Relaxed point defects in HfSe2I2 (C2/m)

Each is one defect in a periodic cell, named by the atoms that it adds and removes. Nearby atoms may have rearranged, and its site needn't be the most stable one. Unless it was free, the lattice is the bulk crystal's, which may come from another functional.

One Hf vacancy (Hf9I20Se20, charge +2), loosely relaxed in r2SCAN+rVV10:
49
Lattice="-9.9902 0 6.8477 -8.1421 6.3412 -7.1162 -8.1421 -6.3412 -7.1162" pbc="T T T"
Se -16.377 -0.042 -12.148
Se -19.024 -0.003 -9.354
Se -11.698 -0.026 -9.28
I -12.952 -3.751 -8.938
I -12.966 3.76 -8.92
Se -20.929 0.02 -8.02
Se -13.665 -0.025 -8.037
Hf -18.999 1.759 -7.258
Hf -19.004 -1.75 -7.225
Hf -11.769 1.715 -7.19
Hf -11.705 -1.799 -7.144
Hf -8.172 4.573 -7.067
Se -24.61 0.25 -6.644
Se -17.078 0.002 -6.422
Se -9.856 -0.032 -6.271
I -6.98 -2.437 -5.591
I -17.773 3.766 -5.555
I -17.764 -3.768 -5.542
I -14.156 -2.613 -5.546
I -14.184 2.589 -5.545
I -10.708 -3.902 -5.431
I -6.905 2.576 -5.422
I -10.551 3.668 -5.418
Se -18.997 -0.017 -5.104
Se -11.842 -0.017 -5.06
Se -14.441 0.077 -2.379
Se -7.243 -0.022 -2.28
I -15.511 -3.839 -2.045
I -12.008 -2.552 -1.867
I -19.337 2.574 -1.947
I -12.109 2.644 -1.857
I -15.742 3.846 -1.875
I -8.452 -3.769 -1.838
I -19.279 -2.497 -1.8
I -8.463 3.762 -1.809
Se -16.415 -0.016 -1.155
Se -9.17 0.006 -0.962
Se -1.973 -0.074 -0.653
Hf -14.568 -1.813 -0.338
Hf -14.511 1.76 -0.222
Hf -7.249 -1.733 -0.14
Hf -7.223 1.717 -0.141
Se -12.618 -0.002 0.571
Se -5.302 -0.026 0.659
I -13.302 -3.735 1.48
I -13.272 3.746 1.531
Se -14.566 -0.042 1.829
Se -7.217 0 1.986
Se -10.083 0.214 5.034

One Hf vacancy (Hf9I20Se20, charge -2), relaxed in r2SCAN+rVV10:
49
Lattice="-9.9902 0 6.8477 -8.1421 6.3412 -7.1162 -8.1421 -6.3412 -7.1162" pbc="T T T"
Se -16.329 -0.036 -12.309
Se -18.993 0.025 -9.456
Se -11.885 -0.048 -9.27
I -13.019 -3.781 -8.874
I -12.943 3.819 -8.81
Se -20.936 0.051 -8.152
Se -13.81 0.031 -7.925
Hf -19.02 -1.671 -7.305
Hf -19 1.735 -7.294
Hf -11.825 1.661 -7.15
Hf -11.779 -1.759 -7.14
Hf -8.139 4.453 -7.109
Se -24.465 -0.042 -6.732
Se -17.05 0.026 -6.499
Se -9.909 -0.051 -6.295
I -17.831 -3.682 -5.567
I -17.773 3.728 -5.552
I -14.265 -2.586 -5.549
I -14.167 2.679 -5.497
I -10.702 -3.636 -5.371
I -6.831 -2.48 -5.411
I -6.885 2.454 -5.409
I -10.515 3.642 -5.432
Se -18.971 0.005 -5.159
Se -11.858 0.037 -4.987
Se -14.418 0.027 -2.403
Se -7.311 0.006 -2.232
I -15.577 -3.643 -2.021
I -19.448 -2.476 -1.978
I -19.391 2.473 -1.976
I -15.76 3.641 -1.951
I -12.111 2.674 -1.89
I -8.442 -3.677 -1.816
I -12.007 -2.59 -1.848
I -8.504 3.73 -1.843
Se -16.369 -0.047 -1.098
Se -9.228 0.031 -0.886
Se -1.78 -0.013 -0.61
Hf -14.502 -1.766 -0.253
Hf -14.448 1.653 -0.237
Hf -7.261 -1.667 -0.083
Hf -7.275 1.735 -0.094
Se -12.468 0.019 0.533
Se -5.341 0.048 0.761
I -13.328 3.806 1.431
I -13.261 -3.782 1.49
Se -14.393 -0.057 1.878
Se -7.28 0.037 2.071
Se -9.915 -0.012 4.969

One Hf vacancy (Hf9I20Se20, charge -4), loosely relaxed in r2SCAN+rVV10:
49
Lattice="-9.9902 0 6.8477 -8.1421 6.3412 -7.1162 -8.1421 -6.3412 -7.1162" pbc="T T T"
Se -16.063 -0.365 -11.837
Se -18.993 0.007 -9.467
Se -11.912 -0.027 -9.199
I -13.051 -3.731 -8.836
I -12.964 3.767 -8.798
Se -20.943 0.016 -8.129
Se -13.826 0.026 -7.836
Hf -19.026 -1.695 -7.297
Hf -18.991 1.707 -7.322
Hf -11.78 -1.731 -7.083
Hf -11.793 1.677 -7.089
Se -24.447 0.144 -6.631
Se -17.046 -0.001 -6.508
Se -9.909 -0.024 -6.208
I -17.754 3.669 -5.575
I -17.835 -3.694 -5.536
I -14.251 -2.627 -5.484
I -6.868 2.47 -5.494
I -14.163 2.682 -5.468
I -10.55 3.746 -5.479
I -10.64 -3.686 -5.43
I -6.818 -2.394 -5.415
Se -18.966 0.006 -5.161
Se -11.863 0.018 -4.905
Se -14.403 0.008 -2.464
Se -7.313 0.013 -2.21
I -15.637 -3.69 -1.967
I -19.459 -2.362 -1.974
I -12.018 -2.63 -1.89
I -19.41 2.45 -1.888
I -12.11 2.675 -1.908
I -15.713 3.725 -1.942
I -8.437 -3.699 -1.834
I -8.509 3.682 -1.798
Se -16.368 -0.031 -1.177
Se -9.23 0.008 -0.859
Se -1.763 0.206 -0.8
Hf -14.501 -1.745 -0.299
Hf -14.486 1.672 -0.287
Hf -18.122 4.856 -0.297
Hf -7.249 -1.687 -0.075
Hf -7.282 1.713 -0.043
Se -12.461 0.026 0.475
Se -5.333 0.018 0.756
I -13.302 3.755 1.421
I -13.22 -3.731 1.47
Se -14.389 -0.045 1.819
Se -7.288 0.015 2.103
Se -10.249 -0.438 4.358

One Hf vacancy (Hf9I20Se20, charge +1, atomic moments summing to 0.7 μB), relaxed in r2SCAN+rVV10:
49
Lattice="-9.9902 0 6.8477 -8.1421 6.3412 -7.1162 -8.1421 -6.3412 -7.1162" pbc="T T T"
Se -16.381 -0.066 -12.171
Se -19.015 0.003 -9.392
Se -11.718 -0.048 -9.279
I -12.936 -3.762 -8.888
I -12.964 3.745 -8.892
Se -20.938 0.029 -8.075
Se -13.673 -0.033 -8.011
Hf -19.013 -1.721 -7.253
Hf -19.004 1.75 -7.28
Hf -11.772 1.687 -7.176
Hf -11.694 -1.791 -7.11
Hf -8.182 4.528 -7.07
Se -24.625 0.212 -6.691
Se -17.081 0.009 -6.435
Se -9.854 -0.031 -6.26
I -17.805 -3.772 -5.561
I -14.195 -2.59 -5.555
I -6.941 -2.434 -5.55
I -17.779 3.757 -5.56
I -14.173 2.605 -5.538
I -10.664 -3.782 -5.364
I -6.886 2.559 -5.403
I -10.546 3.637 -5.403
Se -19.01 -0.003 -5.122
Se -11.827 0 -5.021
Se -14.448 0.074 -2.404
Se -7.232 -0.012 -2.271
I -15.561 -3.765 -2.089
I -19.351 2.548 -1.965
I -12.005 -2.543 -1.867
I -12.11 2.643 -1.871
I -15.758 3.802 -1.885
I -8.434 -3.759 -1.828
I -19.289 -2.475 -1.829
I -8.469 3.752 -1.819
Se -16.408 -0.008 -1.148
Se -9.162 0.006 -0.955
Se -1.957 -0.085 -0.62
Hf -14.568 -1.806 -0.371
Hf -14.501 1.74 -0.226
Hf -7.236 -1.717 -0.127
Hf -7.227 1.718 -0.121
Se -12.603 -0.004 0.56
Se -5.296 -0.004 0.69
I -13.316 -3.74 1.457
I -13.282 3.758 1.51
Se -14.543 -0.056 1.832
Se -7.218 0.002 2.012
Se -10.064 0.167 5.051

One Hf vacancy (Hf9I20Se20, charge -1, atomic moments summing to 0.7 μB), relaxed in r2SCAN+rVV10:
49
Lattice="-9.9902 0 6.8477 -8.1421 6.3412 -7.1162 -8.1421 -6.3412 -7.1162" pbc="T T T"
Se -16.308 -0.017 -12.304
Se -18.995 0.015 -9.448
Se -11.825 -0.062 -9.252
I -12.965 -3.784 -8.855
I -12.957 3.796 -8.843
Se -20.945 0.036 -8.156
Se -13.751 0.001 -7.929
Hf -19.02 -1.683 -7.301
Hf -19.02 1.735 -7.302
Hf -11.733 -1.782 -7.08
Hf -11.807 1.68 -7.147
Hf -8.135 4.469 -7.108
Se -24.453 -0.027 -6.734
Se -17.07 0.029 -6.484
Se -9.886 -0.03 -6.269
I -17.826 -3.707 -5.567
I -17.798 3.734 -5.561
I -14.251 -2.575 -5.52
I -6.913 -2.475 -5.473
I -14.171 2.657 -5.499
I -6.889 2.479 -5.396
I -10.516 3.668 -5.433
I -10.673 -3.658 -5.307
Se -19.003 0.015 -5.165
Se -11.839 0.045 -4.979
Se -14.435 0.037 -2.407
Se -7.274 0.015 -2.227
I -15.63 -3.66 -2.067
I -19.393 2.5 -1.981
I -15.751 3.666 -1.958
I -12.039 -2.582 -1.872
I -19.369 -2.462 -1.923
I -12.11 2.656 -1.885
I -8.457 -3.7 -1.817
I -8.477 3.738 -1.837
Se -16.39 -0.02 -1.121
Se -9.206 0.026 -0.906
Se -1.775 0.023 -0.608
Hf -14.543 -1.781 -0.302
Hf -14.467 1.678 -0.238
Hf -7.26 -1.684 -0.092
Hf -7.258 1.734 -0.085
Se -12.518 0.006 0.538
Se -5.333 0.029 0.761
I -13.314 -3.785 1.473
I -13.316 3.793 1.451
Se -14.446 -0.07 1.86
Se -7.278 0.02 2.061
Se -9.931 -0.013 4.948

One Hf vacancy (Hf9I20Se20, charge -3, atomic moments summing to 0.6 μB), loosely relaxed in r2SCAN+rVV10:
49
Lattice="-9.9902 0 6.8477 -8.1421 6.3412 -7.1162 -8.1421 -6.3412 -7.1162" pbc="T T T"
Se -16.224 -0.122 -12.056
Se -19.012 0.01 -9.442
Se -11.861 -0.036 -9.25
I -13.035 -3.743 -8.865
I -12.982 3.766 -8.839
Se -20.951 0.026 -8.127
Se -13.78 0.024 -7.902
Hf -19.018 -1.695 -7.294
Hf -19.007 1.729 -7.298
Hf -11.744 -1.749 -7.117
Hf -11.788 1.676 -7.13
Se -24.342 -0.058 -6.545
Se -17.053 0.016 -6.494
Se -9.875 -0.027 -6.262
I -17.823 -3.698 -5.545
I -14.239 -2.609 -5.514
I -6.892 2.499 -5.458
I -14.185 2.656 -5.48
I -17.785 3.729 -5.55
I -10.543 3.726 -5.469
I -10.669 -3.67 -5.397
I -6.821 -2.465 -5.398
Se -18.979 0.004 -5.16
Se -11.825 0.037 -4.957
Se -14.447 0.024 -2.425
Se -7.298 0.007 -2.229
I -15.626 -3.677 -1.978
I -19.456 -2.458 -1.988
I -12.036 -2.61 -1.875
I -19.387 2.508 -1.923
I -12.097 2.65 -1.898
I -15.721 3.715 -1.932
I -8.453 -3.701 -1.832
I -8.486 3.73 -1.836
Se -16.401 -0.027 -1.126
Se -9.221 0.022 -0.89
Se -1.903 -0.028 -0.831
Hf -14.536 -1.757 -0.27
Hf -14.487 1.668 -0.252
Hf -18.124 4.718 -0.27
Hf -7.259 -1.69 -0.094
Hf -7.267 1.73 -0.084
Se -12.498 0.016 0.521
Se -5.325 0.024 0.74
I -13.241 -3.746 1.483
I -13.285 3.76 1.454
Se -14.421 -0.046 1.865
Se -7.26 0.019 2.06
Se -10.04 -0.153 4.657

One I vacancy (Hf10I19Se20, charge +1), loosely relaxed in r2SCAN+rVV10:
49
Lattice="-9.9902 0 6.8477 -8.1421 6.3412 -7.1162 -8.1421 -6.3412 -7.1162" pbc="T T T"
Se -16.378 -0.034 -12.122
Se -19.023 0.008 -9.41
Se -11.827 -0.016 -9.338
I -12.993 -3.762 -8.856
I -13.031 3.718 -8.903
Se -20.954 0.036 -8.085
Se -13.735 -0.012 -7.981
Hf -19.011 -1.698 -7.261
Hf -19.001 1.727 -7.276
Hf -8.313 -4.789 -7.192
Hf -11.79 -1.712 -7.192
Hf -11.789 1.699 -7.196
Hf -8.179 4.534 -7.135
Se -24.426 -0.011 -6.592
Se -17.082 0.017 -6.436
Se -9.83 -0.001 -6.4
I -17.784 3.744 -5.574
I -17.754 -3.696 -5.528
I -10.329 -3.625 -5.457
I -14.106 -2.648 -5.486
I -14.156 2.604 -5.526
I -10.538 3.682 -5.466
I -6.889 2.609 -5.399
Se -19.02 0.033 -5.124
Se -11.738 -0.016 -5.046
Se -14.504 0.065 -2.404
Se -7.276 0.002 -2.244
I -19.375 -2.63 -1.957
I -19.369 2.549 -2.014
I -12.05 -2.569 -1.932
I -12.103 2.637 -1.874
I -15.755 3.732 -1.92
I -8.449 -3.749 -1.811
I -8.466 3.749 -1.796
I -15.821 -3.67 -1.68
Se -16.363 -0.027 -0.97
Se -2.032 -0.12 -0.885
Se -9.193 0.005 -0.904
Hf -14.257 -1.619 -0.335
Hf -14.476 1.766 -0.203
Hf -7.249 -1.708 -0.1
Hf -7.251 1.713 -0.093
Se -12.48 0.124 0.632
Se -5.306 -0.004 0.719
I -13.33 -3.66 1.478
I -13.283 3.777 1.508
Se -14.459 -0.06 1.892
Se -7.227 0.004 2.053
Se -10.074 -0.091 4.648

One I vacancy (Hf10I19Se20, charge -1), loosely relaxed in r2SCAN+rVV10:
49
Lattice="-9.9902 0 6.8477 -8.1421 6.3412 -7.1162 -8.1421 -6.3412 -7.1162" pbc="T T T"
Se -16.43 -0.109 -12.073
Se -19.012 0.011 -9.429
Se -11.81 -0.026 -9.31
I -13 -3.75 -8.853
I -13.026 3.702 -8.895
Se -20.958 0.024 -8.115
Se -13.733 -0.037 -7.972
Hf -19.02 -1.688 -7.267
Hf -19.02 1.725 -7.298
Hf -8.304 -4.85 -7.157
Hf -11.759 -1.698 -7.15
Hf -11.778 1.664 -7.163
Hf -8.169 4.616 -7.122
Se -17.086 0.031 -6.445
Se -9.806 0.008 -6.36
Se -24.412 0.098 -6.426
I -17.781 3.737 -5.581
I -17.759 -3.685 -5.529
I -14.11 -2.668 -5.472
I -14.174 2.611 -5.52
I -10.568 3.692 -5.456
I -10.337 -3.64 -5.437
I -6.891 2.622 -5.423
Se -19.033 0.044 -5.142
Se -11.771 -0.017 -5.001
Se -14.394 0.095 -2.476
Se -7.265 0.004 -2.243
I -19.371 2.549 -1.99
I -19.374 -2.655 -1.941
I -12.044 -2.578 -1.942
I -12.088 2.656 -1.88
I -15.741 3.774 -1.9
I -8.447 -3.737 -1.819
I -8.465 3.747 -1.798
I -15.799 -3.714 -1.687
Se -16.391 -0.067 -1.013
Se -2.05 -0.138 -0.953
Se -9.207 0.014 -0.906
Hf -14.299 -1.57 -0.388
Hf -14.487 1.694 -0.254
Hf -7.251 -1.698 -0.102
Hf -7.255 1.715 -0.096
Se -12.453 0.129 0.624
Se -5.309 -0.007 0.725
I -13.304 -3.646 1.451
I -13.279 3.77 1.483
Se -14.513 -0.077 1.825
Se -7.24 0.007 2.054
Se -10.051 -0.074 4.65

One I vacancy (Hf10I19Se20, charge -2, atomic moments summing to 0.7 μB), loosely relaxed in r2SCAN+rVV10:
49
Lattice="-9.9902 0 6.8477 -8.1421 6.3412 -7.1162 -8.1421 -6.3412 -7.1162" pbc="T T T"
Se -16.311 -0.047 -12.039
Se -19.002 0.014 -9.436
Se -11.812 -0.018 -9.236
I -13.024 3.7 -8.86
I -12.986 -3.723 -8.806
Se -20.969 0.023 -8.168
Se -13.698 -0.008 -7.848
Hf -19.046 -1.7 -7.288
Hf -19.062 1.731 -7.309
Hf -8.263 -4.878 -7.181
Hf -11.715 -1.691 -7.073
Hf -11.73 1.69 -7.079
Hf -8.156 4.707 -7.128
Se -24.34 0.066 -6.462
Se -17.128 0.037 -6.423
Se -9.786 -0.002 -6.304
I -17.812 3.738 -5.59
I -17.759 -3.676 -5.545
I -14.171 2.642 -5.488
I -10.317 -3.669 -5.395
I -14.097 -2.667 -5.437
I -6.863 2.675 -5.407
I -10.551 3.759 -5.441
Se -19.101 0.035 -5.159
Se -11.745 0.017 -4.88
Se -14.187 0.106 -2.584
Se -7.245 0.013 -2.224
I -12.043 -2.672 -2.018
I -19.4 -2.637 -1.972
I -19.398 2.567 -1.961
I -15.78 3.759 -1.962
I -12.075 2.731 -1.946
I -15.82 -3.786 -1.809
I -8.449 -3.742 -1.802
I -8.443 3.763 -1.782
Se -2.078 -0.098 -0.943
Se -9.201 0.021 -0.91
Se -16.603 -0.281 -0.597
Hf -14.413 -1.546 -0.526
Hf -14.577 1.608 -0.408
Hf -7.255 -1.705 -0.094
Hf -7.246 1.729 -0.08
Se -12.439 0.095 0.467
Se -5.316 -0.003 0.752
I -13.353 -3.63 1.394
I -13.28 3.691 1.402
Se -14.395 -0.064 1.763
Se -7.259 0.007 2.057
Se -10.131 -0.07 4.592

One interstitial Hf atom (Hf11I20Se20, charge +2), loosely relaxed in r2SCAN+rVV10:
51
Lattice="-9.9902 0 6.8477 -8.1421 6.3412 -7.1162 -8.1421 -6.3412 -7.1162" pbc="T T T"
Se -16.522 -0.136 -11.668
Hf -14.229 -1.223 -10.98
Se -11.852 -0.192 -9.705
Se -19.121 0.023 -9.474
I -13.025 3.737 -8.969
Se -13.783 -0.06 -8.336
Se -21.047 0.032 -8.075
Hf -11.753 -1.785 -7.312
Hf -19.077 -1.626 -7.329
Hf -19.059 1.743 -7.318
Hf -11.801 1.84 -7.229
Hf -8.079 4.675 -6.914
Hf -7.972 -4.688 -6.806
Se -17.096 0.029 -6.556
Se -9.918 0.027 -6.591
Se -23.91 -0.132 -6.471
I -17.757 -3.676 -5.665
I -14.139 -2.6 -5.672
I -14.18 2.568 -5.601
I -17.747 3.734 -5.597
I -10.569 -3.674 -5.437
I -10.593 3.668 -5.422
Se -11.851 -0.013 -5.256
I -6.852 -2.598 -5.249
Se -18.973 0.02 -5.16
I -6.883 2.613 -5.217
Se -14.597 -0.018 -2.304
Se -7.318 -0.029 -2.32
I -4.925 2.652 -1.982
I -8.526 -3.71 -1.85
I -19.288 -2.76 -1.886
I -12.146 -2.571 -1.88
I -12.132 2.615 -1.851
I -19.329 2.693 -1.9
I -8.443 3.76 -1.946
I -15.73 -3.769 -1.767
I -15.771 3.663 -1.8
Se -9.23 0.016 -0.971
Se -16.465 -0.026 -0.892
Se -1.83 0.036 -0.584
Hf -14.471 -1.728 -0.152
Hf -7.288 -1.715 -0.159
Hf -14.459 1.664 -0.187
Hf -7.272 1.686 -0.184
Se -12.506 -0.001 0.607
Se -5.304 -0.004 0.591
I -13.196 -3.678 1.548
I -13.27 3.701 1.582
Se -14.396 -0.009 1.985
Se -7.2 0.024 1.966
Se -9.868 0.018 4.972

One interstitial Hf atom (Hf11I20Se20, charge +4), relaxed in r2SCAN+rVV10:
51
Lattice="-9.9902 0 6.8477 -8.1421 6.3412 -7.1162 -8.1421 -6.3412 -7.1162" pbc="T T T"
Se -16.115 -0.179 -11.678
Hf -14.028 -1.609 -10.713
Se -11.908 -0.242 -9.79
Se -19.13 0.024 -9.412
I -13.021 3.664 -8.933
Se -13.82 -0.096 -8.381
Se -21.006 0.072 -8.011
Hf -11.833 -1.689 -7.363
Hf -19.057 -1.606 -7.261
Hf -19.027 1.793 -7.27
Hf -11.752 2.024 -6.996
Hf -8.072 4.649 -6.946
Se -9.961 0.091 -6.611
Se -17.076 0.045 -6.53
Se -24.157 -0.156 -6.201
I -17.772 -3.695 -5.66
I -14.169 -2.574 -5.703
I -10.533 -3.612 -5.566
I -14.185 2.582 -5.516
I -17.756 3.762 -5.546
I -6.885 -2.689 -5.358
I -6.93 2.484 -5.262
I -10.545 3.822 -5.292
Se -11.87 -0.003 -5.239
Se -18.945 0.043 -5.118
Se -7.304 -0.073 -2.312
Se -14.543 -0.01 -2.332
I -19.345 -2.539 -2.142
I -8.363 3.695 -1.982
I -15.724 -3.773 -1.911
I -8.541 -3.72 -1.857
I -12.15 -2.592 -1.896
I -4.833 2.482 -1.931
I -19.375 2.733 -1.88
I -12.126 2.649 -1.803
I -15.738 3.746 -1.772
Se -16.449 -0.056 -0.972
Se -9.231 0.003 -0.984
Se -1.814 0.078 -0.58
Hf -18.158 -4.332 -0.426
Hf -14.46 -1.747 -0.191
Hf -14.488 1.622 -0.197
Hf -7.265 1.632 -0.162
Hf -7.305 -1.741 -0.144
Se -5.313 -0.051 0.63
Se -12.527 -0.009 0.632
I -13.217 -3.698 1.544
I -13.365 3.658 1.635
Se -14.451 -0.062 1.966
Se -7.221 0.012 1.984
Se -9.882 0.004 4.913

One interstitial Hf atom (Hf11I20Se20, charge -2), loosely relaxed in r2SCAN+rVV10:
51
Lattice="-9.9902 0 6.8477 -8.1421 6.3412 -7.1162 -8.1421 -6.3412 -7.1162" pbc="T T T"
Se -16.457 -0.081 -11.535
Hf -14.031 -1.005 -10.708
Se -11.6 -0.086 -9.886
Se -19.073 -0.004 -9.451
Se -14.179 -0.041 -8.228
Se -21.026 0.002 -8.016
Hf -11.913 1.53 -7.59
Hf -11.861 -1.589 -7.537
Hf -19.025 -1.654 -7.284
Hf -19.019 1.686 -7.284
Hf -8.052 4.747 -6.763
Hf -7.992 -4.815 -6.712
Se -17.018 -0.004 -6.552
Se -9.908 0.008 -6.613
Se -23.861 -0.051 -6.342
I -14.159 -2.623 -5.687
I -14.174 2.585 -5.693
I -17.743 -3.731 -5.588
I -17.748 3.726 -5.57
I -10.548 -3.595 -5.484
I -10.577 3.549 -5.524
Se -11.867 -0.001 -5.352
I -6.84 -2.566 -5.267
I -6.803 2.675 -5.167
Se -18.969 -0.004 -5.117
Se -14.619 -0.007 -2.314
Se -7.397 -0.009 -2.312
I -19.35 2.745 -1.981
I -4.962 2.676 -2.016
I -8.57 -3.657 -1.867
I -19.326 -2.792 -1.921
I -12.157 -2.617 -1.877
I -4.932 -2.566 -1.911
I -12.142 2.6 -1.872
I -8.583 3.631 -1.882
I -15.731 -3.758 -1.757
I -15.74 3.712 -1.758
Se -16.47 0.006 -0.877
Se -9.257 -0.009 -0.895
Se -1.857 0.015 -0.576
Hf -14.492 -1.726 -0.163
Hf -7.276 -1.725 -0.165
Hf -14.457 1.686 -0.18
Hf -7.292 1.688 -0.154
Se -5.29 -0.003 0.548
Se -12.503 -0.02 0.569
I -13.182 -3.661 1.523
I -13.179 3.62 1.548
Se -14.366 -0.006 1.982
Se -7.143 0.004 1.984
Se -9.886 -0.009 5.016

One interstitial Hf atom (Hf11I20Se20, charge +3, atomic moments summing to 0.7 μB), loosely relaxed in r2SCAN+rVV10:
51
Lattice="-9.9902 0 6.8477 -8.1421 6.3412 -7.1162 -8.1421 -6.3412 -7.1162" pbc="T T T"
Se -16.311 -0.121 -11.712
Hf -14.108 -1.444 -10.853
Se -11.879 -0.303 -9.845
Se -19.121 0.033 -9.437
I -13.029 3.725 -8.912
Se -13.715 -0.029 -8.363
Se -21.033 0.054 -8.046
Hf -11.783 -1.736 -7.348
Hf -19.078 -1.608 -7.295
Hf -19.047 1.772 -7.285
Hf -11.782 1.96 -7.054
Hf -8.051 -4.565 -6.976
Hf -8.069 4.668 -6.928
Se -9.947 0.073 -6.621
Se -17.095 0.036 -6.535
Se -24.009 -0.176 -6.375
I -17.763 -3.664 -5.674
I -14.15 -2.568 -5.698
I -17.768 3.751 -5.56
I -10.566 -3.657 -5.495
I -14.202 2.564 -5.531
I -6.847 -2.637 -5.277
I -6.906 2.529 -5.26
I -10.564 3.766 -5.314
Se -11.836 -0.02 -5.222
Se -18.971 0.029 -5.133
Se -14.573 -0.026 -2.337
Se -7.315 -0.048 -2.303
I -19.304 -2.694 -1.968
I -4.875 2.567 -1.974
I -8.375 3.789 -1.978
I -12.151 -2.593 -1.89
I -19.367 2.701 -1.878
I -15.739 -3.782 -1.83
I -8.526 -3.716 -1.836
I -12.122 2.645 -1.839
I -15.775 3.684 -1.804
Se -16.461 -0.053 -0.95
Se -9.236 0.021 -0.967
Se -1.834 0.035 -0.589
Hf -14.468 -1.744 -0.181
Hf -14.479 1.635 -0.218
Hf -7.269 1.679 -0.181
Hf -7.306 -1.719 -0.132
Se -12.517 -0.002 0.595
Se -5.322 -0.013 0.629
I -13.21 -3.681 1.547
I -13.349 3.688 1.587
Se -14.42 -0.033 1.956
Se -7.232 0.043 1.982
Se -9.89 0.003 4.936

One interstitial Hf atom (Hf11I20Se20, charge +1, atomic moments summing to 0.7 μB), loosely relaxed in r2SCAN+rVV10:
51
Lattice="-9.9902 0 6.8477 -8.1421 6.3412 -7.1162 -8.1421 -6.3412 -7.1162" pbc="T T T"
Se -16.524 -0.072 -11.615
Hf -14.277 -1.176 -11.009
Se -11.851 -0.188 -9.687
Se -19.124 0.011 -9.473
Se -13.776 -0.045 -8.317
Se -21.044 0.013 -8.061
Hf -11.734 -1.774 -7.312
Hf -19.067 -1.653 -7.327
Hf -19.063 1.731 -7.318
Hf -11.769 1.83 -7.254
Hf -8.05 4.77 -6.883
Hf -7.972 -4.813 -6.808
Se -17.095 0.019 -6.56
Se -9.89 0.03 -6.592
Se -23.853 -0.083 -6.42
I -14.149 -2.583 -5.669
I -17.741 -3.692 -5.641
I -14.166 2.571 -5.61
I -17.743 3.723 -5.59
I -10.58 -3.666 -5.46
I -10.595 3.677 -5.438
I -6.848 -2.617 -5.271
Se -11.82 -0.001 -5.251
Se -18.969 0.011 -5.162
I -6.862 2.663 -5.21
Se -14.616 -0.021 -2.316
Se -7.334 -0.024 -2.308
I -4.941 2.669 -1.972
I -19.313 -2.763 -1.893
I -12.151 -2.583 -1.882
I -4.891 -2.599 -1.851
I -12.128 2.595 -1.859
I -19.357 2.728 -1.918
I -8.48 3.721 -1.908
I -15.733 -3.771 -1.79
I -8.537 -3.699 -1.845
I -15.751 3.694 -1.786
Se -16.476 -0.01 -0.893
Se -9.233 0.006 -0.941
Se -1.863 0.025 -0.649
Hf -14.508 -1.74 -0.162
Hf -7.282 -1.719 -0.152
Hf -14.458 1.663 -0.197
Hf -7.27 1.684 -0.163
Se -12.522 -0.03 0.591
Se -5.299 -0.007 0.598
I -13.193 -3.678 1.538
I -13.202 3.642 1.564
Se -14.405 -0.009 1.977
Se -7.189 0.011 1.982
Se -9.906 0.005 4.915

One interstitial Hf atom (Hf11I20Se20, charge -1, atomic moments summing to 0.7 μB), loosely relaxed in r2SCAN+rVV10:
51
Lattice="-9.9902 0 6.8477 -8.1421 6.3412 -7.1162 -8.1421 -6.3412 -7.1162" pbc="T T T"
Se -16.482 -0.109 -11.58
Hf -14.032 -1.012 -10.702
Se -11.588 -0.105 -9.863
Se -19.081 0.001 -9.451
Se -14.176 -0.047 -8.22
Se -21.019 0.01 -8.022
Hf -11.923 1.56 -7.574
Hf -11.851 -1.619 -7.509
Hf -19.024 -1.644 -7.283
Hf -19.019 1.698 -7.284
Hf -8.074 4.684 -6.794
Hf -7.984 -4.748 -6.723
Se -9.917 0.011 -6.62
Se -17.022 0.004 -6.548
Se -23.888 -0.064 -6.362
I -14.153 -2.624 -5.69
I -14.175 2.578 -5.693
I -17.749 -3.719 -5.59
I -17.749 3.737 -5.569
I -10.555 -3.604 -5.476
I -10.595 3.537 -5.533
Se -11.877 0 -5.353
I -6.852 -2.547 -5.265
I -6.815 2.645 -5.173
Se -18.961 0.001 -5.118
Se -14.601 -0.006 -2.313
Se -7.392 -0.011 -2.314
I -19.335 2.735 -1.981
I -4.948 2.655 -2.018
I -8.569 -3.66 -1.872
I -19.305 -2.793 -1.911
I -12.159 -2.609 -1.877
I -4.921 -2.561 -1.914
I -12.141 2.616 -1.866
I -8.564 3.65 -1.897
I -15.723 -3.764 -1.755
I -15.751 3.705 -1.76
Se -16.459 0 -0.886
Se -9.258 -0.003 -0.907
Se -1.839 0.019 -0.541
Hf -14.477 -1.723 -0.163
Hf -7.284 -1.727 -0.168
Hf -14.452 1.685 -0.179
Hf -7.293 1.688 -0.159
Se -12.497 -0.011 0.575
Se -5.298 -0.009 0.552
I -13.188 -3.663 1.527
I -13.201 3.642 1.563
Se -14.364 -0.004 1.982
Se -7.156 0.004 1.978
Se -9.867 -0.003 5.042

One interstitial Se atom (Hf10I20Se21, charge +2), loosely relaxed in r2SCAN+rVV10:
51
Lattice="-9.9902 0 6.8477 -8.1421 6.3412 -7.1162 -8.1421 -6.3412 -7.1162" pbc="T T T"
Se -16.234 0.281 -12.39
Se -13.863 -1.772 -10.832
Se -12.282 -0.342 -9.71
Se -18.957 0.026 -9.47
I -13.006 3.838 -8.77
Se -20.913 -0.013 -8.188
Se -13.605 0.298 -7.87
Hf -18.97 -1.721 -7.355
Hf -19.003 1.705 -7.302
Hf -11.915 -1.657 -7.208
Hf -8.116 4.652 -7.079
Hf -11.731 2.03 -6.905
Se -9.947 0.088 -6.662
Se -17.059 -0.001 -6.477
Se -24.018 -0.436 -5.984
I -17.766 -3.695 -5.494
I -10.54 -3.634 -5.523
I -14.173 -2.533 -5.518
I -6.944 -2.537 -5.461
I -7.059 2.38 -5.491
I -17.797 3.665 -5.514
I -14.164 2.605 -5.398
I -10.474 3.956 -5.304
Se -19.006 -0.014 -5.185
Se -11.604 0.043 -5.012
Se -14.46 -0.051 -2.424
I -19.503 -2.492 -2.182
Se -7.356 -0.014 -2.146
I -12.092 2.576 -1.997
I -19.49 2.666 -1.974
I -15.733 -3.835 -1.853
I -12.118 -2.641 -1.897
I -15.78 3.704 -1.89
I -8.453 -3.707 -1.794
I -8.52 3.637 -1.772
I -4.871 2.427 -1.615
Se -16.401 -0.063 -1.119
Se -1.907 0.044 -0.986
Se -9.273 -0.032 -0.806
Hf -18.269 -4.336 -0.508
Hf -14.441 1.644 -0.316
Hf -14.457 -1.73 -0.232
Hf -7.315 -1.713 -0.016
Hf -7.333 1.673 0.017
Se -12.502 -0.04 0.55
Se -5.38 -0.007 0.86
I -13.099 3.645 1.327
I -13.286 -3.758 1.466
Se -14.433 0.006 1.88
Se -7.323 -0.022 2.16
Se -9.795 0.025 4.84
